Relaxed structures: In0.5Al0.5As0.3125P0.6875/In0.1875Al0.0625Ga0.75As0.75P0.25 on GaAs(110)

Each layer is strained to the substrate's lattice, and an alloy is one quasirandom cell.

Bulk In0.1875Al0.0625Ga0.75As0.75P0.25, strained in its (110) plane (1 Al, 12 As, 12 Ga, 3 In and 4 P atoms), relaxed in r2SCAN+rVV10:
32
Lattice="7.9917 0 0 0 11.302 0 0 0 8.056" pbc="T T T"
P 5.91 4.164 1.001
Ga 4.063 5.641 1.023
In 7.925 5.693 0.975
As 2.084 9.792 0.997
P 5.912 9.764 1.007
Al 4.061 11.218 1.02
In 7.939 11.248 1.027
As 2.08 4.248 1.098
As 4.019 1.372 3.026
Ga 5.967 2.873 3.01
As 4.037 7.07 3.026
Ga 2.032 8.469 3.045
Ga 5.968 8.549 3.047
As 7.976 1.486 3.105
Ga 2.028 2.825 3.062
As 7.963 7.174 3.102
As 5.985 4.269 5.046
As 1.992 4.361 4.956
Ga 4.018 5.691 5.024
As 2.005 9.904 5.038
P 5.987 9.874 5.023
Ga 4.066 11.249 5.026
Ga 7.92 11.262 5.013
Ga 7.957 5.739 5.063
As 7.878 1.401 6.961
In 2.034 2.808 7.018
As 4.015 7.049 7.046
P 7.969 7.159 6.961
Ga 1.983 8.436 7.018
Ga 6.003 8.508 7.011
As 4.108 1.283 7.054
Ga 5.951 2.858 7.065

A superlattice of the two layers (18 Al, 34 As, 24 Ga, 22 In and 30 P atoms), relaxed in r2SCAN:
128
Lattice="7.9917 0 0 0 11.302 0 0 0 32.4696" pbc="T T T"
P 2.092 9.882 0.927
In 7.942 5.758 1.032
P 5.898 9.769 1.026
As 6.006 4.046 1.058
In 4.038 5.702 1.052
Al 4.034 11.226 1.076
In 7.955 11.247 1.064
As 1.981 4.175 1.161
P 4.005 1.309 3.066
Al 2.078 2.718 3.09
Al 5.915 2.744 3.138
P 7.885 7.19 3.104
In 2.006 8.558 3.092
Al 6.008 8.572 3.077
As 7.988 1.447 3.194
As 4.126 7.074 3.256
As 2.104 4.187 5.016
P 5.993 9.982 4.993
Al 4.027 0.019 5.095
P 5.88 4.064 5.134
In 7.913 5.599 5.076
P 2.005 10.085 5.116
Al 7.964 11.296 5.139
Al 4.073 5.576 5.168
P 7.876 1.338 7.055
In 2.027 2.678 7.127
Al 5.96 2.693 7.094
P 4.013 6.945 7.071
P 7.988 7.056 7.136
In 2.043 8.514 7.104
In 5.961 8.535 7.105
P 4.113 1.226 7.157
Al 4.033 0.003 9.223
In 7.95 0.001 9.205
As 5.994 3.957 9.2
In 4.036 5.637 9.229
In 7.941 5.66 9.229
P 2.106 9.964 9.182
As 1.989 4.087 9.302
P 5.879 9.851 9.292
P 4.004 1.32 11.247
P 7.881 7.185 11.243
Al 2.076 2.705 11.276
Al 5.915 2.733 11.323
In 1.999 8.573 11.293
Al 6.003 8.576 11.28
As 7.986 1.436 11.383
As 4.116 7.068 11.413
As 2.099 4.206 13.17
In 7.903 5.605 13.224
P 5.987 9.963 13.208
Al 4.03 0.01 13.26
P 5.878 4.073 13.299
Al 4.075 5.577 13.344
P 2.005 10.071 13.342
Al 7.956 11.295 13.34
P 7.864 1.406 15.223
P 4.124 1.252 15.299
In 2.042 2.704 15.288
Al 5.941 2.77 15.305
P 4.03 6.847 15.323
P 7.971 7.047 15.283
In 2.064 8.432 15.282
In 5.937 8.505 15.31
Al 4.057 0.028 17.346
In 7.939 0.031 17.334
P 5.898 4.108 17.31
Ga 4.06 5.599 17.336
As 2.084 4.189 17.417
In 7.924 5.626 17.353
As 2.101 9.902 17.427
P 5.89 9.883 17.457
As 4.031 7.08 19.325
As 4.016 1.419 19.392
Ga 2.024 2.85 19.434
Ga 5.965 2.899 19.367
As 7.959 7.192 19.431
Ga 2.031 8.498 19.408
Ga 5.959 8.574 19.419
As 7.972 1.516 19.456
As 1.988 4.404 21.31
As 5.985 4.311 21.39
Ga 4.016 5.73 21.351
Ga 7.954 5.786 21.417
As 2.002 9.919 21.404
P 5.982 9.888 21.394
Ga 4.063 11.267 21.375
Ga 7.915 11.276 21.354
As 7.875 1.424 23.298
P 7.967 7.191 23.326
As 4.108 1.308 23.404
In 2.032 2.835 23.365
Ga 5.951 2.887 23.404
As 4.014 7.082 23.381
Ga 1.982 8.465 23.384
Ga 6 8.539 23.382
P 5.909 4.193 25.398
Ga 4.063 5.666 25.405
In 7.928 5.716 25.392
As 2.085 9.826 25.413
P 5.912 9.801 25.426
Al 4.062 11.254 25.44
In 7.941 11.287 25.434
As 2.082 4.272 25.506
Ga 5.965 2.92 27.419
As 4.039 7.087 27.408
Ga 2.034 8.486 27.448
As 4.022 1.41 27.453
As 7.973 1.534 27.509
Ga 2.031 2.864 27.484
As 7.962 7.196 27.524
Ga 5.966 8.572 27.456
As 1.995 4.39 29.392
Ga 4.014 5.731 29.42
As 2 9.941 29.417
P 5.992 9.912 29.419
Ga 7.926 11.283 29.392
As 5.988 4.307 29.467
Ga 7.965 5.781 29.504
Ga 4.061 11.279 29.453
As 7.897 1.359 31.369
In 2.022 2.817 31.443
Ga 5.982 2.809 31.426
As 3.998 7.182 31.371
P 7.983 7.211 31.409
Ga 1.968 8.551 31.436
Ga 6.018 8.568 31.412
As 4.102 1.29 31.501
